Relaxed structures from a DFT study of a free-standing (-101) film of 8 cation layers cut from monoclinic (P21/c) ZrO2; with 1 NH3 taken up on each face per 35 Å² cell

They can include metastable forms, forms that only their symmetry keeps from distorting, and reference structures, such as a clean host or a free molecule. Many lattices were held, and may come from another functional. Learned potentials proposed many of the starting structures, and made any amorphous part.

A film (6 H, 2 N, 32 O and 16 Zr atoms), relaxed in r2SCAN+rVV10:
56
Lattice="5.2336 0 0 0 6.7597 0 0 0 32" pbc="T T F"
H 4.208 5.579 7.005
H 5.159 6.691 7.805
N 4.656 5.806 7.888
H 0.165 5.107 8.017
O 2.142 4.601 8.06
O 1.401 0.87 8.947
Zr 2.393 2.854 9.06
O 3.849 1.344 9.239
Zr 2.778 6.125 9.346
O 0.733 3.102 10.112
O 3.354 4.119 10.25
Zr 0.15 1.1 10.695
O 1.242 5.881 10.879
O 3.959 6.339 11.171
Zr 5.017 4.388 11.416
O 1.823 1.337 12.027
O 4.461 2.386 12.069
Zr 2.385 6.146 12.763
O 1.35 4.154 12.914
O 3.863 4.624 13.203
Zr 2.823 2.614 13.282
O 3.39 0.654 14.009
O 0.779 6.35 14.037
Zr 0.204 4.371 14.767
O 1.254 2.396 14.882
O 3.962 2.858 15.153
Zr 5.013 0.892 15.279
O 1.815 4.6 16.026
O 4.432 5.676 15.984
Zr 2.396 2.623 16.729
O 1.346 0.657 16.855
O 3.871 1.12 17.128
Zr 2.821 5.905 17.242
O 0.772 2.862 17.999
O 3.396 3.925 17.971
Zr 0.207 0.901 18.727
O 1.246 5.653 18.806
O 3.966 6.122 19.094
Zr 5.002 4.13 19.245
O 1.846 1.133 19.939
O 4.442 2.18 19.986
Zr 2.401 5.891 20.593
O 1.343 3.939 20.838
O 3.859 4.397 21.129
Zr 2.767 2.42 21.315
O 0.731 6.16 21.752
O 3.347 0.416 21.898
Zr 0.162 4.155 22.661
O 1.234 2.177 22.772
Zr 5.011 0.666 22.947
O 4.018 2.65 23.061
O 4.763 5.68 23.948
H 2.786 5.18 23.983
N 2.043 4.48 24.114
H 2.546 3.596 24.201
H 1.594 4.71 24.995

A film (6 H, 2 N, 32 O and 16 Zr atoms), relaxed in r2SCAN+rVV10:
56
Lattice="5.2336 0 0 0 6.7597 0 0 0 32.9" pbc="T T F"
H 2.334 3.088 7.008
H 3.454 1.906 7.319
H 1.859 1.525 7.37
N 2.534 2.259 7.557
O 2.378 4.741 8.927
O 1.365 0.88 9.869
Zr 2.432 2.844 9.876
O 3.839 1.254 10.096
Zr 2.695 6.146 10.309
O 0.749 3.121 10.942
O 3.37 4.095 11.134
Zr 0.148 1.107 11.578
O 1.237 5.88 11.787
O 3.97 6.329 12.088
Zr 5.015 4.368 12.29
O 1.828 1.328 12.921
O 4.469 2.385 12.949
Zr 2.397 6.139 13.677
O 1.354 4.148 13.807
O 3.868 4.61 14.099
Zr 2.824 2.611 14.174
O 3.396 0.652 14.909
O 0.786 6.345 14.941
Zr 0.207 4.364 15.659
O 1.26 2.391 15.775
O 3.967 2.852 16.05
Zr 5.02 0.887 16.18
O 1.819 4.595 16.922
O 4.435 5.67 16.88
Zr 2.401 2.62 17.627
O 1.35 0.654 17.752
O 3.875 1.115 18.026
Zr 2.824 5.9 18.139
O 0.773 2.858 18.895
O 3.398 3.921 18.871
Zr 0.209 0.898 19.625
O 1.248 5.65 19.703
O 3.969 6.119 19.992
Zr 5.005 4.126 20.142
O 1.851 1.131 20.834
O 4.446 2.177 20.885
Zr 2.403 5.89 21.489
O 1.344 3.938 21.734
O 3.86 4.395 22.026
Zr 2.768 2.418 22.211
O 0.73 6.159 22.646
O 3.346 0.414 22.797
Zr 0.163 4.155 23.558
O 1.235 2.176 23.67
Zr 5.012 0.665 23.844
O 4.02 2.649 23.956
O 4.767 5.68 24.847
H 2.786 5.182 24.88
N 2.045 4.48 25.01
H 2.55 3.597 25.095
H 1.595 4.708 25.892

A film (6 H, 2 N, 32 O and 16 Zr atoms), relaxed in r2SCAN+rVV10:
56
Lattice="5.2336 0 0 0 6.7597 0 0 0 33.8" pbc="T T F"
H 2.348 3.099 6.999
H 3.463 1.918 7.331
H 1.867 1.536 7.354
N 2.538 2.271 7.552
O 2.367 4.754 8.922
O 1.35 0.893 9.862
Zr 2.417 2.857 9.871
O 3.824 1.267 10.092
Zr 2.681 6.159 10.305
O 0.733 3.133 10.937
O 3.353 4.105 11.132
Zr 0.132 1.119 11.571
O 1.221 5.891 11.781
O 3.955 6.34 12.083
Zr 5 4.379 12.287
O 1.813 1.339 12.913
O 4.455 2.395 12.945
Zr 2.38 6.15 13.671
O 1.338 4.158 13.8
O 3.851 4.62 14.094
Zr 2.807 2.621 14.167
O 3.379 0.661 14.902
O 0.77 6.353 14.935
Zr 0.19 4.373 15.652
O 1.243 2.397 15.766
O 3.951 2.858 16.042
Zr 5.003 0.894 16.175
O 1.799 4.6 16.917
O 4.416 5.677 16.872
Zr 2.387 2.623 17.613
O 1.334 0.658 17.746
O 3.86 1.119 18.022
Zr 2.806 5.904 18.136
O 0.762 2.855 18.884
O 3.387 3.923 18.853
Zr 0.19 0.895 19.622
O 1.234 5.657 19.694
O 3.954 6.119 19.987
Zr 4.997 4.126 20.116
O 1.839 1.123 20.842
O 4.431 2.178 20.876
Zr 2.383 5.899 21.501
O 1.339 3.937 21.705
O 3.838 4.385 22.007
Zr 2.749 2.398 22.216
O 0.733 6.173 22.651
O 3.35 0.384 22.851
Zr 0.065 4.118 23.481
O 1.208 2.251 23.696
Zr 5.034 0.659 23.917
O 3.967 2.624 23.926
O 4.987 5.524 24.865
N 5.163 1.259 26.233
H 0.854 1.618 26.442
H 4.492 1.995 26.425
H 4.978 0.439 26.801
